Relaxed structures from a DFT study of an O vacancy holding one H in amorphous In-Zn oxide (In:Zn = 1:5)

They can include metastable forms and reference structures, such as a clean host or a free molecule. Learned potentials proposed many of the starting structures, and made any amorphous part.

A periodic cell (HIn12O77Zn60, charge +1), relaxed in r2SCAN:
150
Lattice="12.2896 0 0 0 12.2896 0 0 0 12.2896" pbc="T T T"
Zn 9.562 5.119 0.02
Zn 5.79 0.142 0.107
O 3.894 0.601 0.181
Zn 6.869 3.305 0.277
O 0.839 8.032 0.342
O 10.511 6.928 0.617
Zn 11.274 8.787 0.565
O 7.146 1.358 0.682
O 0.566 1.476 0.685
O 9.222 9.574 0.7
O 10.033 0.571 0.904
Zn 2.474 5.024 0.889
H 3.04 3.416 1.006
O 6.581 7.27 0.968
O 6.519 10.789 0.99
Zn 4.644 7.722 1.234
Zn 2.866 11.701 1.303
Zn 7.618 8.871 1.414
O 0.745 5.509 1.593
O 6.041 4.273 1.69
O 11.736 10.486 1.681
Zn 9.87 11.043 1.758
Zn 11.273 1.583 1.981
O 8.787 5.25 1.984
O 3.366 6.461 1.989
Zn 1.471 7.308 2.006
Zn 8.215 0.794 2.161
Zn 1.663 1.893 2.312
Zn 6.965 5.867 2.307
Zn 4.701 3.331 2.489
Zn 10.16 6.781 2.468
O 4.777 9.091 2.669
Zn 6.133 10.561 2.851
O 3.644 1.837 2.987
O 10.976 3.149 3.008
O 2.831 11.254 3.117
O 0.271 0.795 3.317
Zn 0.146 4.841 3.328
O 7.418 9.072 3.339
O 1.325 8.627 3.408
O 9.069 11.702 3.4
Zn 3.104 9.34 3.481
Zn 12.033 9.782 3.468
O 8.253 2.094 3.595
In 9.237 4.024 3.641
O 10.49 8.53 3.641
O 1.311 3.242 3.702
Zn 3.42 5.981 3.917
Zn 4.133 0.17 4.011
O 10.718 5.711 3.998
Zn 5.657 8.087 4.083
Zn 9.06 9.806 4.068
O 4.364 4.313 4.233
O 5.95 11.928 4.22
Zn 1.373 11.945 4.341
O 6.757 6.417 4.372
Zn 12.024 2.407 4.549
Zn 6.753 1.407 4.615
O 1.569 5.755 4.607
Zn 9.418 0.747 4.805
In 2.953 2.8 4.885
O 3.674 7.763 4.906
Zn 1.696 7.663 5.078
Zn 10.922 7.336 5.156
O 0.074 10.743 5.244
O 2.814 0.679 5.381
In 6.119 4.653 5.44
O 8.284 4.066 5.677
O 10.882 1.508 5.81
O 5.98 9.063 5.846
O 5.86 2.551 5.906
In 7.713 7.816 5.965
O 8.643 9.786 5.962
O 7.926 0.604 6.085
O 11.524 4.142 6.222
In 6.764 11.056 6.225
O 0.198 7.546 6.295
Zn 11.74 12.195 6.433
Zn 9.812 5.04 6.489
O 9.531 6.963 6.488
In 0.898 5.31 6.561
Zn 4.219 8.713 6.629
O 2.164 3.489 6.652
Zn 0.541 9.448 6.663
O 2.563 9.8 6.723
O 5.099 5.565 6.978
Zn 2.764 11.784 6.99
O 4.896 11.811 7.089
In 7.814 2.44 7.245
Zn 5.001 1.424 7.316
Zn 11.114 2.737 7.51
O 1.036 0.52 7.601
Zn 3.613 4.586 7.613
Zn 9.406 10.229 7.701
O 7.355 7.334 8.042
O 10.637 11.666 7.959
O 2.149 5.747 8.14
O 7.479 10.651 8.242
In 1.951 2.255 8.424
O 4.042 2.761 8.413
O 9.499 2.32 8.535
O 9.977 5.029 8.514
Zn 6.234 5.799 8.512
O 6.553 1.395 8.635
O 7.088 4.045 8.629
O 4.772 9.03 8.584
O 0.392 9.814 8.563
Zn 2.355 9.583 8.721
In 9.269 6.933 8.87
Zn 6.723 8.97 8.877
Zn 4.769 11.024 8.9
O 0.119 3.184 9.005
Zn 0.166 11.672 9.008
O 2.878 11.47 9.128
O 9.818 8.895 9.164
Zn 10.042 0.64 9.304
Zn 5.732 2.893 9.533
Zn 7.157 12.116 9.509
Zn 11.577 4.902 9.609
Zn 8.706 4.015 9.765
Zn 11.79 8.649 9.803
Zn 1.727 6.409 9.88
O 2.379 8.232 10.035
O 12.062 6.736 10.127
Zn 4.289 7.915 10.155
O 5.509 6.402 10.27
O 11.76 0.565 10.462
O 2.201 1.93 10.565
O 5.621 11.509 10.587
O 8.789 12.097 10.583
O 8.606 5.991 10.711
Zn 2.847 0.004 10.831
O 7.273 8.921 10.789
In 9.143 9.995 10.934
Zn 4.432 5.048 11.038
In 0.199 2.501 11.129
O 11.285 10.005 11.207
O 5.21 3.31 11.323
O 2.603 5.31 11.263
Zn 7.121 6.981 11.388
O 11.436 4.298 11.51
O 8.588 3.295 11.59
Zn 5.778 9.878 11.714
Zn 8.841 1.365 11.827
Zn 2.191 9.093 11.805
Zn 3.525 2.471 11.93
O 4.203 8.792 11.961
O 1.862 11.04 12.069
Zn 12.184 6.169 12.169
In 12.13 11.715 12.261

A periodic cell (HIn12O77Zn60, charge +1), relaxed in HSE06:
150
Lattice="12.2896 0 0 0 12.2896 0 0 0 12.2896" pbc="T T T"
Zn 9.553 5.115 0.027
Zn 5.789 0.136 0.117
O 3.891 0.598 0.182
Zn 6.848 3.291 0.268
O 0.833 8.037 0.343
O 10.503 6.926 0.626
Zn 11.265 8.789 0.562
O 7.138 1.357 0.689
O 0.563 1.464 0.659
O 9.216 9.592 0.691
O 9.996 0.6 0.927
Zn 2.46 5.038 0.885
H 2.994 3.395 1.007
O 6.588 7.279 0.974
O 6.488 10.777 0.999
Zn 4.651 7.73 1.243
Zn 2.879 11.673 1.291
Zn 7.608 8.898 1.415
O 0.737 5.518 1.596
O 6.023 4.285 1.668
O 11.739 10.502 1.669
Zn 9.877 11.06 1.748
Zn 11.293 1.588 1.958
O 8.785 5.238 2.011
O 3.371 6.457 1.994
Zn 1.478 7.31 1.996
Zn 8.255 0.84 2.164
Zn 1.674 1.918 2.29
Zn 6.967 5.86 2.296
Zn 4.704 3.355 2.511
Zn 10.152 6.776 2.478
O 4.782 9.079 2.686
Zn 6.133 10.556 2.869
O 3.648 1.853 2.993
O 10.968 3.139 3.008
O 2.854 11.25 3.111
O 0.303 0.797 3.286
Zn 0.145 4.84 3.328
O 7.423 9.075 3.343
O 1.337 8.628 3.4
O 9.089 11.702 3.404
Zn 3.117 9.34 3.508
Zn 12.04 9.772 3.458
O 8.257 2.108 3.612
O 10.492 8.536 3.64
O 1.31 3.245 3.696
In 9.253 4.026 3.659
Zn 3.426 5.979 3.923
Zn 4.133 0.185 4.006
O 10.72 5.704 4.001
Zn 5.671 8.089 4.097
Zn 9.058 9.813 4.076
O 5.949 11.933 4.229
O 4.369 4.307 4.26
Zn 1.392 11.949 4.322
O 6.758 6.416 4.397
Zn 12.029 2.373 4.514
Zn 6.766 1.399 4.631
O 1.579 5.744 4.615
Zn 9.414 0.748 4.814
In 2.937 2.803 4.875
O 3.676 7.761 4.915
Zn 1.695 7.649 5.06
Zn 10.913 7.334 5.157
O 0.097 10.752 5.233
O 2.82 0.691 5.382
In 6.127 4.656 5.456
O 8.286 4.07 5.68
O 10.903 1.5 5.799
O 5.892 2.562 5.917
O 5.99 9.067 5.857
In 7.713 7.822 5.979
O 8.633 9.783 5.968
O 7.928 0.6 6.098
O 11.512 4.173 6.249
In 6.764 11.058 6.233
O 0.204 7.55 6.277
Zn 11.757 12.191 6.433
Zn 9.796 5.055 6.513
O 9.522 6.975 6.489
O 2.154 3.477 6.64
In 0.896 5.304 6.551
Zn 4.225 8.717 6.633
Zn 0.552 9.447 6.655
O 2.568 9.797 6.726
O 5.103 5.546 6.989
Zn 2.772 11.78 6.988
O 4.903 11.813 7.089
Zn 5.015 1.427 7.307
In 7.811 2.442 7.251
Zn 11.117 2.738 7.496
O 1.049 0.52 7.606
Zn 3.6 4.576 7.596
Zn 9.401 10.229 7.706
O 10.643 11.661 7.95
O 7.361 7.334 8.047
O 2.128 5.721 8.131
O 7.474 10.655 8.238
In 1.942 2.258 8.415
O 4.023 2.748 8.399
O 9.499 2.316 8.514
O 9.963 5.048 8.535
Zn 6.237 5.8 8.517
O 6.558 1.398 8.632
O 7.083 4.041 8.63
O 4.782 9.031 8.59
O 0.387 9.806 8.557
Zn 2.347 9.586 8.72
In 9.255 6.937 8.892
Zn 6.73 8.974 8.878
Zn 4.764 11.021 8.897
O 0.117 3.169 9.005
Zn 0.166 11.667 8.998
O 2.879 11.463 9.132
O 9.806 8.888 9.176
Zn 10.044 0.635 9.289
Zn 5.713 2.892 9.512
Zn 7.154 12.116 9.508
Zn 11.565 4.891 9.619
Zn 8.691 4.023 9.769
Zn 11.784 8.642 9.798
Zn 1.729 6.403 9.87
O 2.383 8.224 10.022
O 12.067 6.725 10.132
Zn 4.29 7.92 10.154
O 5.508 6.405 10.272
O 11.758 0.55 10.467
O 2.189 1.925 10.549
O 5.621 11.514 10.584
O 8.793 12.097 10.573
O 8.599 6.001 10.721
Zn 2.844 0.006 10.83
O 7.28 8.936 10.79
In 9.146 10.003 10.937
In 0.195 2.483 11.112
Zn 4.444 5.055 11.056
O 11.279 10.004 11.205
O 5.196 3.305 11.307
O 2.615 5.318 11.267
Zn 7.114 6.999 11.389
O 11.443 4.271 11.509
O 8.577 3.299 11.589
Zn 5.773 9.884 11.705
Zn 8.821 1.364 11.826
Zn 2.191 9.075 11.792
Zn 3.517 2.463 11.913
O 4.203 8.787 11.962
O 1.866 11.028 12.061
Zn 12.17 6.17 12.172
In 12.151 11.696 12.248

A periodic cell (HIn12O77Zn60, net moment 1 μB), relaxed in r2SCAN:
150
Lattice="12.2896 0 0 0 12.2896 0 0 0 12.2896" pbc="T T T"
O 3.954 0.644 0.033
Zn 9.581 5.12 0.009
Zn 5.799 0.134 0.059
Zn 6.859 3.343 0.242
O 0.847 8.031 0.333
O 0.236 1.48 0.643
O 10.541 6.912 0.63
Zn 11.28 8.781 0.566
O 7.082 1.403 0.676
O 9.24 9.559 0.69
Zn 2.514 4.922 0.909
O 6.6 7.294 0.949
O 9.84 0.559 0.953
O 6.543 10.801 0.99
Zn 4.655 7.689 1.223
Zn 2.797 11.999 1.344
Zn 7.647 8.866 1.413
O 6.015 4.446 1.554
O 0.766 5.438 1.578
O 11.709 10.492 1.669
Zn 9.839 11.04 1.779
Zn 11.039 1.583 2.024
O 8.803 5.251 1.998
O 3.364 6.439 1.966
Zn 1.484 7.254 1.969
H 2.826 1.295 2.057
Zn 8.106 0.791 2.184
Zn 1.354 1.815 2.262
Zn 7.01 5.933 2.321
Zn 10.185 6.768 2.482
Zn 5.028 3.372 2.63
O 4.793 9.035 2.665
Zn 6.15 10.511 2.84
O 10.973 3.178 3.048
O 2.813 11.194 3.114
Zn 0.161 4.79 3.322
O 7.443 9.013 3.337
O 0.035 0.757 3.364
O 1.307 8.581 3.369
Zn 3.093 9.306 3.423
Zn 12.035 9.766 3.443
O 9.012 11.695 3.413
O 4.7 1.821 3.602
O 8.153 2.12 3.608
O 10.492 8.522 3.642
O 1.37 3.131 3.702
In 9.21 4.027 3.669
Zn 3.425 5.993 3.893
O 10.735 5.707 4.018
Zn 5.657 8.08 4.108
Zn 9.06 9.807 4.068
Zn 4.147 12.256 4.087
Zn 1.322 11.951 4.241
O 4.411 4.402 4.27
O 5.98 11.739 4.299
O 6.785 6.423 4.396
Zn 6.506 1.47 4.574
Zn 12.007 2.411 4.603
O 1.563 5.715 4.567
Zn 9.296 0.78 4.806
In 3.09 2.737 4.827
O 3.651 7.76 4.901
Zn 1.679 7.634 5.04
Zn 10.943 7.339 5.159
O 0.069 10.719 5.222
O 2.746 0.634 5.296
In 6.129 4.709 5.528
O 8.311 4.106 5.689
O 10.799 1.501 5.822
O 5.98 9.017 5.877
In 7.733 7.808 5.97
O 8.645 9.771 5.957
O 7.815 0.64 6.062
O 5.907 2.657 6.09
O 11.562 4.092 6.194
In 6.751 11.046 6.212
O 0.226 7.518 6.295
Zn 11.699 12.181 6.366
Zn 9.866 5.044 6.471
In 0.952 5.248 6.528
O 9.561 6.97 6.504
O 2.249 3.449 6.597
Zn 4.207 8.688 6.632
Zn 0.558 9.435 6.636
O 2.567 9.797 6.735
Zn 2.734 11.793 6.949
O 5.069 5.636 7.038
O 4.854 11.84 7.098
In 7.795 2.446 7.242
Zn 5.012 1.436 7.384
Zn 11.086 2.706 7.497
O 1.016 0.534 7.555
Zn 3.635 4.553 7.633
Zn 9.404 10.213 7.691
O 10.619 11.663 7.92
O 7.366 7.334 8.052
O 2.117 5.658 8.176
O 7.474 10.642 8.218
In 1.936 2.258 8.412
O 9.476 2.32 8.541
O 4.023 2.754 8.482
O 9.998 5.025 8.493
O 0.378 9.811 8.534
Zn 6.228 5.82 8.562
O 4.758 9.03 8.589
O 6.563 1.407 8.691
O 7.094 4.075 8.651
Zn 2.338 9.584 8.722
In 9.283 6.928 8.858
Zn 6.709 8.973 8.872
Zn 4.728 11.028 8.899
O 0.096 3.179 8.969
Zn 0.159 11.677 8.953
O 2.833 11.476 9.127
O 9.822 8.893 9.159
Zn 10.017 0.622 9.278
Zn 7.151 12.093 9.491
Zn 5.747 2.926 9.551
Zn 11.608 4.922 9.57
Zn 8.729 4.01 9.754
Zn 11.797 8.651 9.791
Zn 1.742 6.418 9.889
O 12.073 6.745 10.118
O 2.361 8.253 10.062
Zn 4.276 7.939 10.172
O 5.504 6.432 10.31
O 11.728 0.539 10.407
O 2.127 1.94 10.579
O 5.643 11.444 10.561
O 8.78 12.084 10.575
O 8.629 5.997 10.705
Zn 2.821 0.016 10.822
O 7.283 8.919 10.78
In 9.147 9.989 10.928
In 0.118 2.496 11.09
Zn 4.451 5.1 11.153
O 11.29 9.994 11.199
O 5.211 3.347 11.324
O 2.595 5.304 11.292
Zn 7.146 6.987 11.381
O 11.411 4.324 11.471
O 8.594 3.298 11.582
Zn 5.789 9.859 11.734
Zn 8.767 1.359 11.814
Zn 2.197 9.154 11.848
Zn 3.512 2.516 11.896
O 4.198 8.797 11.977
O 1.856 11.104 12.136
Zn 12.208 6.151 12.159
In 12.104 11.713 12.236

A periodic cell (HIn12O77Zn60, net moment 1 μB), relaxed in HSE06:
150
Lattice="12.2896 0 0 0 12.2896 0 0 0 12.2896" pbc="T T T"
O 3.958 0.627 0.026
Zn 9.576 5.117 0.012
Zn 5.803 0.12 0.063
Zn 6.842 3.324 0.237
O 0.839 8.04 0.332
O 0.245 1.464 0.622
O 10.533 6.91 0.637
Zn 11.27 8.785 0.562
O 7.077 1.394 0.677
O 9.232 9.576 0.679
Zn 2.5 4.946 0.911
O 9.822 0.586 0.97
O 6.605 7.299 0.953
O 6.517 10.781 0.996
Zn 4.66 7.704 1.231
Zn 2.806 11.982 1.336
Zn 7.634 8.89 1.408
O 6.018 4.433 1.558
O 0.756 5.452 1.585
O 11.706 10.505 1.66
Zn 9.841 11.058 1.765
H 2.852 1.307 2.035
Zn 11.067 1.584 2.009
O 8.805 5.241 2.022
O 3.364 6.449 1.973
Zn 1.484 7.265 1.962
Zn 8.129 0.824 2.191
Zn 1.371 1.829 2.244
Zn 7.014 5.923 2.305
Zn 10.179 6.763 2.49
Zn 5.005 3.393 2.644
O 4.795 9.028 2.684
Zn 6.147 10.504 2.856
O 10.972 3.171 3.052
O 2.835 11.2 3.114
O 0.066 0.756 3.34
Zn 0.162 4.788 3.324
O 7.445 9.014 3.335
O 1.317 8.588 3.365
Zn 3.101 9.312 3.447
Zn 12.035 9.759 3.436
O 9.03 11.693 3.414
O 4.695 1.838 3.626
O 8.157 2.131 3.621
O 10.491 8.527 3.642
O 1.381 3.13 3.699
In 9.226 4.027 3.683
Zn 3.424 5.995 3.898
O 10.736 5.702 4.021
Zn 5.669 8.083 4.121
Zn 9.053 9.81 4.073
Zn 4.149 12.278 4.095
Zn 1.34 11.952 4.236
O 4.409 4.406 4.291
O 5.981 11.744 4.306
O 6.786 6.425 4.422
Zn 6.511 1.475 4.585
Zn 12.016 2.381 4.575
O 1.565 5.708 4.577
Zn 9.29 0.783 4.813
In 3.082 2.74 4.829
O 3.648 7.761 4.909
Zn 1.675 7.624 5.024
Zn 10.932 7.336 5.16
O 0.085 10.727 5.216
O 2.746 0.644 5.308
In 6.133 4.712 5.535
O 8.313 4.109 5.685
O 10.819 1.494 5.811
O 5.988 9.023 5.885
In 7.73 7.812 5.983
O 8.636 9.766 5.961
O 7.813 0.642 6.073
O 5.929 2.669 6.097
O 11.552 4.119 6.218
In 6.75 11.051 6.211
O 0.226 7.527 6.278
Zn 11.711 12.178 6.37
Zn 9.85 5.056 6.491
In 0.948 5.242 6.52
O 9.549 6.98 6.507
O 2.24 3.44 6.591
Zn 4.212 8.693 6.634
Zn 0.563 9.434 6.633
O 2.569 9.795 6.738
O 5.076 5.614 7.045
Zn 2.739 11.788 6.954
O 4.861 11.843 7.097
In 7.795 2.447 7.247
Zn 5.028 1.439 7.38
Zn 11.092 2.707 7.486
O 1.026 0.536 7.567
Zn 3.623 4.548 7.618
Zn 9.397 10.211 7.693
O 10.622 11.657 7.914
O 7.37 7.334 8.055
O 2.1 5.644 8.161
O 7.469 10.646 8.208
In 1.929 2.261 8.408
O 9.478 2.316 8.521
O 4.006 2.743 8.468
O 9.985 5.043 8.512
O 0.372 9.805 8.532
O 7.091 4.072 8.65
Zn 6.232 5.821 8.564
O 4.766 9.027 8.593
O 6.57 1.41 8.689
Zn 2.33 9.586 8.721
In 9.269 6.931 8.874
Zn 6.716 8.977 8.869
Zn 4.727 11.021 8.892
Zn 0.155 11.674 8.948
O 0.098 3.167 8.972
O 2.838 11.466 9.13
O 9.81 8.886 9.169
Zn 10.021 0.619 9.268
Zn 5.733 2.924 9.532
Zn 7.152 12.092 9.486
Zn 11.594 4.91 9.583
Zn 8.716 4.015 9.757
Zn 11.791 8.645 9.789
Zn 1.742 6.414 9.877
O 2.364 8.246 10.049
O 12.077 6.734 10.121
Zn 4.275 7.938 10.169
O 5.498 6.426 10.309
O 11.728 0.53 10.413
O 2.121 1.935 10.567
O 5.648 11.444 10.552
O 8.784 12.083 10.566
O 8.621 6.006 10.711
Zn 2.816 0.012 10.82
O 7.289 8.929 10.777
In 9.146 9.995 10.929
In 0.122 2.482 11.08
Zn 4.449 5.094 11.155
O 11.28 9.996 11.196
O 5.202 3.341 11.31
O 2.599 5.314 11.295
Zn 7.134 6.999 11.378
O 11.418 4.298 11.474
O 8.584 3.299 11.58
Zn 5.784 9.861 11.72
Zn 8.756 1.357 11.818
Zn 2.197 9.139 11.836
Zn 3.514 2.493 11.886
O 4.198 8.791 11.973
O 1.855 11.095 12.128
Zn 12.196 6.154 12.163
In 12.12 11.697 12.225

A periodic cell (HIn12O77Zn60, charge -1), relaxed in r2SCAN:
150
Lattice="12.2896 0 0 0 12.2896 0 0 0 12.2896" pbc="T T T"
Zn 9.617 5.15 0.003
Zn 5.798 0.126 0.068
O 3.964 0.657 0.097
Zn 6.891 3.316 0.337
O 0.89 8.034 0.316
Zn 11.324 8.763 0.543
O 10.631 6.897 0.627
O 7.136 1.344 0.656
O 0.244 1.496 0.657
O 9.231 9.512 0.679
O 9.91 0.49 0.902
O 6.581 7.247 0.931
Zn 2.626 4.751 1.006
O 6.545 10.773 0.98
Zn 4.643 7.697 1.208
Zn 7.62 8.836 1.396
Zn 2.765 11.959 1.354
O 0.852 5.39 1.581
O 11.714 10.465 1.662
Zn 9.836 10.986 1.771
O 6.238 4.197 1.882
Zn 1.545 7.222 1.925
Zn 11.023 1.556 2.031
O 8.851 5.309 1.973
O 3.404 6.439 1.987
Zn 8.108 0.736 2.182
H 2.755 1.148 2.19
Zn 1.334 1.822 2.277
Zn 4.552 3.474 2.343
Zn 7.005 5.888 2.298
Zn 10.218 6.779 2.478
O 4.79 9.032 2.66
Zn 6.135 10.517 2.834
O 10.955 3.167 3.03
O 2.805 11.15 3.137
Zn 0.17 4.793 3.311
O 1.3 8.545 3.341
O 7.437 9.022 3.316
O 12.285 0.738 3.381
Zn 12.046 9.748 3.439
O 9.027 11.676 3.399
O 4.663 1.868 3.531
Zn 3.093 9.28 3.457
O 8.194 2.076 3.595
In 9.18 4.02 3.613
O 1.338 3.119 3.73
O 10.493 8.514 3.651
Zn 3.411 6.032 3.918
Zn 4.13 0.026 4.008
O 10.751 5.697 4.018
Zn 5.669 8.088 4.093
Zn 9.053 9.791 4.066
O 4.349 4.414 4.223
Zn 1.316 11.949 4.226
O 5.97 11.775 4.266
O 6.786 6.448 4.399
Zn 6.456 1.55 4.457
Zn 11.978 2.41 4.604
O 1.552 5.711 4.592
Zn 9.284 0.782 4.808
In 3.093 2.741 4.819
O 3.616 7.797 4.92
Zn 1.629 7.628 5.027
Zn 10.935 7.321 5.168
O 0.07 10.712 5.223
O 2.736 0.639 5.278
In 6.1 4.686 5.415
O 8.304 4.101 5.646
O 10.793 1.499 5.835
O 5.97 9.042 5.864
O 5.897 2.654 6.049
In 7.713 7.804 5.979
O 8.636 9.765 5.952
O 7.81 0.648 6.061
O 11.56 4.093 6.214
In 6.737 11.079 6.188
O 0.209 7.532 6.314
Zn 11.708 12.183 6.362
Zn 9.851 5.027 6.456
In 0.961 5.229 6.549
O 9.542 6.956 6.504
O 2.268 3.441 6.613
Zn 4.196 8.739 6.628
Zn 0.569 9.443 6.646
O 2.566 9.846 6.756
Zn 2.737 11.837 6.936
O 5.098 5.615 6.978
O 4.849 11.862 7.105
In 7.785 2.456 7.223
Zn 5.021 1.461 7.379
Zn 11.099 2.701 7.513
O 1.025 0.57 7.568
Zn 3.662 4.559 7.608
Zn 9.396 10.226 7.681
O 10.627 11.664 7.917
O 7.352 7.333 8.057
O 2.147 5.668 8.178
O 7.465 10.649 8.2
In 1.973 2.277 8.463
O 9.473 2.317 8.534
O 4.055 2.779 8.495
O 9.988 5.018 8.494
Zn 6.221 5.794 8.527
O 0.381 9.839 8.54
O 4.751 9.057 8.591
O 6.564 1.415 8.692
O 7.099 4.062 8.654
Zn 2.345 9.652 8.742
In 9.277 6.923 8.854
Zn 6.699 8.983 8.859
Zn 4.72 11.062 8.908
O 0.116 3.193 8.978
Zn 0.175 11.706 8.958
O 9.816 8.893 9.146
O 2.837 11.544 9.166
Zn 10.031 0.627 9.274
Zn 7.163 12.099 9.479
Zn 5.765 2.909 9.613
Zn 11.604 4.931 9.569
Zn 8.723 3.998 9.769
Zn 11.8 8.659 9.778
Zn 1.746 6.44 9.89
O 2.36 8.286 10.04
O 12.072 6.756 10.089
Zn 4.264 7.921 10.152
O 5.455 6.388 10.273
O 11.748 0.569 10.407
O 5.655 11.459 10.561
O 8.794 12.067 10.557
O 2.193 2.034 10.655
O 8.626 6.002 10.709
O 7.273 8.899 10.767
Zn 2.831 0.119 10.858
In 9.143 9.97 10.926
In 0.169 2.525 11.113
Zn 4.346 5.04 11.093
O 11.286 9.998 11.195
Zn 7.096 6.952 11.345
O 5.264 3.381 11.378
O 2.544 5.412 11.366
O 11.434 4.338 11.471
O 8.612 3.287 11.598
Zn 5.79 9.86 11.711
Zn 8.804 1.345 11.808
Zn 2.207 9.184 11.827
O 4.204 8.799 11.955
O 1.84 11.13 12.118
Zn 3.551 2.587 12.246
Zn 0.018 6.114 12.168
In 12.073 11.733 12.242

A periodic cell (HIn12O77Zn60, charge -1), relaxed in HSE06:
150
Lattice="12.2896 0 0 0 12.2896 0 0 0 12.2896" pbc="T T T"
Zn 9.607 5.143 0.008
Zn 5.798 0.117 0.074
O 3.962 0.644 0.089
Zn 6.865 3.305 0.317
O 0.875 8.041 0.315
Zn 11.309 8.769 0.541
O 0.255 1.473 0.635
O 10.611 6.897 0.632
O 7.123 1.346 0.656
O 9.227 9.54 0.672
O 9.87 0.536 0.933
O 6.593 7.259 0.938
Zn 2.597 4.767 0.998
O 6.518 10.76 0.987
Zn 4.654 7.704 1.218
Zn 2.78 11.94 1.349
Zn 7.614 8.866 1.395
O 0.83 5.407 1.584
O 11.715 10.483 1.651
O 6.213 4.221 1.841
Zn 9.845 11.015 1.76
Zn 1.544 7.228 1.916
Zn 11.057 1.562 2.016
O 8.852 5.29 2.001
O 3.4 6.446 1.987
Zn 8.141 0.785 2.181
H 2.778 1.14 2.194
Zn 1.358 1.84 2.253
Zn 7.013 5.882 2.287
Zn 4.567 3.474 2.37
Zn 10.211 6.773 2.485
O 4.796 9.022 2.677
Zn 6.136 10.508 2.851
O 10.959 3.165 3.035
O 2.83 11.151 3.138
Zn 0.17 4.79 3.314
O 1.311 8.55 3.336
O 7.442 9.023 3.319
O 0.028 0.74 3.355
Zn 12.05 9.741 3.43
O 9.042 11.677 3.402
Zn 3.103 9.281 3.474
O 4.664 1.878 3.562
O 8.195 2.095 3.609
In 9.204 4.023 3.639
O 10.494 8.522 3.647
O 1.351 3.119 3.725
Zn 3.412 6.024 3.913
Zn 4.134 0.037 4.026
O 10.751 5.696 4.022
Zn 5.681 8.091 4.11
Zn 9.05 9.798 4.072
O 4.356 4.415 4.249
Zn 1.339 11.953 4.218
O 5.973 11.775 4.278
O 6.79 6.45 4.431
Zn 6.465 1.549 4.478
Zn 11.992 2.377 4.575
O 1.555 5.703 4.596
Zn 9.277 0.783 4.814
In 3.087 2.743 4.818
O 3.619 7.79 4.926
Zn 1.634 7.616 5.011
Zn 10.926 7.323 5.168
O 0.089 10.721 5.214
O 2.739 0.648 5.291
In 6.103 4.693 5.435
O 8.306 4.106 5.648
O 10.812 1.491 5.822
O 5.979 9.046 5.876
In 7.714 7.809 5.992
O 8.629 9.761 5.957
O 7.807 0.65 6.07
O 5.92 2.667 6.061
O 11.549 4.122 6.236
In 6.737 11.082 6.191
O 0.214 7.542 6.292
Zn 11.72 12.18 6.364
Zn 9.837 5.043 6.479
In 0.958 5.221 6.535
O 9.536 6.97 6.51
O 2.256 3.432 6.603
Zn 4.202 8.735 6.631
Zn 0.574 9.444 6.641
O 2.569 9.837 6.759
Zn 2.742 11.826 6.94
O 5.099 5.597 6.994
O 4.856 11.862 7.104
In 7.784 2.456 7.23
Zn 5.035 1.461 7.372
Zn 11.101 2.702 7.498
O 1.034 0.567 7.577
Zn 3.645 4.552 7.595
Zn 9.39 10.224 7.685
O 10.629 11.659 7.911
O 7.359 7.333 8.06
O 2.124 5.651 8.162
O 7.461 10.654 8.194
In 1.96 2.279 8.452
O 9.474 2.313 8.514
O 4.033 2.764 8.477
O 9.974 5.036 8.512
Zn 6.226 5.797 8.533
O 0.375 9.831 8.537
O 4.761 9.051 8.596
O 6.569 1.417 8.689
O 7.094 4.059 8.653
Zn 2.335 9.647 8.74
In 9.265 6.928 8.871
Zn 6.708 8.987 8.859
Zn 4.717 11.051 8.901
O 0.112 3.178 8.978
Zn 0.171 11.7 8.952
O 9.805 8.887 9.159
O 2.84 11.527 9.165
Zn 10.033 0.623 9.264
Zn 7.16 12.098 9.478
Zn 5.744 2.908 9.588
Zn 11.589 4.918 9.58
Zn 8.708 4.007 9.77
Zn 11.793 8.653 9.776
Zn 1.743 6.431 9.878
O 2.363 8.275 10.029
O 12.072 6.745 10.093
Zn 4.265 7.923 10.153
O 5.458 6.389 10.277
O 11.743 0.555 10.414
O 2.175 2.017 10.631
O 5.655 11.461 10.555
O 8.796 12.069 10.551
O 8.62 6.012 10.714
O 7.281 8.914 10.767
Zn 2.831 0.111 10.852
In 9.145 9.98 10.928
In 0.167 2.506 11.1
Zn 4.354 5.047 11.105
O 11.279 10 11.192
Zn 7.091 6.97 11.349
O 5.245 3.37 11.356
O 2.548 5.408 11.355
O 11.438 4.31 11.472
O 8.602 3.294 11.594
Zn 5.783 9.864 11.702
Zn 8.784 1.35 11.808
Zn 2.209 9.162 11.819
O 4.205 8.791 11.956
O 1.847 11.116 12.112
Zn 3.541 2.57 12.22
Zn 12.285 6.118 12.17
In 12.103 11.712 12.228
